Relaxed point defects in FeCo2B (Pnma)

Each is one defect in a periodic cell, named by the atoms that it adds and removes. Nearby atoms may have rearranged, and its site needn't be the most stable one. Unless it was free, the lattice is the bulk crystal's, which may come from another functional.

One interstitial S atom (B16Co32Fe16S, net moment 86.5 μB), relaxed in r2SCAN with the lattice free:
65
Lattice="0.0941 0.0167 8.8674 5.3536 6.4579 -4.366 -10.7373 0.0401 8.7568" pbc="T T T"
Co 4.537 6.14 -2.809
Fe 2.569 4.897 -1.872
S 3.316 4.932 0.381
Fe 0.118 1.672 0.488
Co 1.526 6.157 0.635
Co 1.614 3.58 0.722
Co -1.049 3.616 1.441
Co -1.035 6.175 1.47
Co 4.628 6.179 1.655
B 0.507 4.899 1.839
B -0.619 1.555 2.526
B 2.581 3.173 2.584
Fe -2.783 4.9 2.741
Co 0.704 2.945 2.855
Fe 2.496 5.112 2.857
Co -1.718 0.374 3.744
Co -1.73 2.903 3.68
Fe -0.143 4.929 3.855
B -3.273 1.615 4.034
B -2.056 4.887 4.762
B 3.395 4.948 4.849
Fe -5.219 1.661 4.925
Fe 0.21 1.66 4.915
Co 1.765 3.647 4.938
Co -3.596 6.179 5.041
Co 1.693 6.171 4.996
Co -3.58 3.586 5.078
Co -0.921 3.579 5.911
Co -6.212 3.685 5.949
Co -0.879 6.147 5.917
Fe -2.493 1.548 6.079
B -4.673 4.925 6.234
B 0.658 4.855 6.192
B -6.002 1.761 6.907
B -0.471 1.647 6.969
Fe -2.728 4.91 7.138
Co -4.54 0.443 7.188
Co 1.068 2.971 7.244
Co -4.335 2.933 7.264
Co -7.076 0.443 8.062
Co -1.666 2.914 8.115
Co -7.066 3.004 8.12
Co -1.504 0.395 8.237
Fe -0.079 4.888 8.219
Fe -5.275 4.92 8.292
B -3.2 1.544 8.36
B -8.63 1.747 8.396
B -2.019 4.92 9.146
Fe -5.186 1.684 9.294
Co -3.534 3.612 9.489
Co -3.529 6.215 9.498
Fe -7.76 1.578 10.348
Fe -2.464 1.588 10.433
Co -6.169 3.619 10.423
B -4.612 4.906 10.714
B -5.826 1.678 11.345
Co -9.662 0.431 11.63
Co -4.304 0.386 11.622
Co -4.242 2.939 11.717
Co -7.002 0.431 12.499
B -8.547 1.852 12.65
Co -6.786 2.97 12.656
Fe -5.322 4.939 12.73
Fe -7.827 1.8 14.781
Co -9.591 0.46 16.082
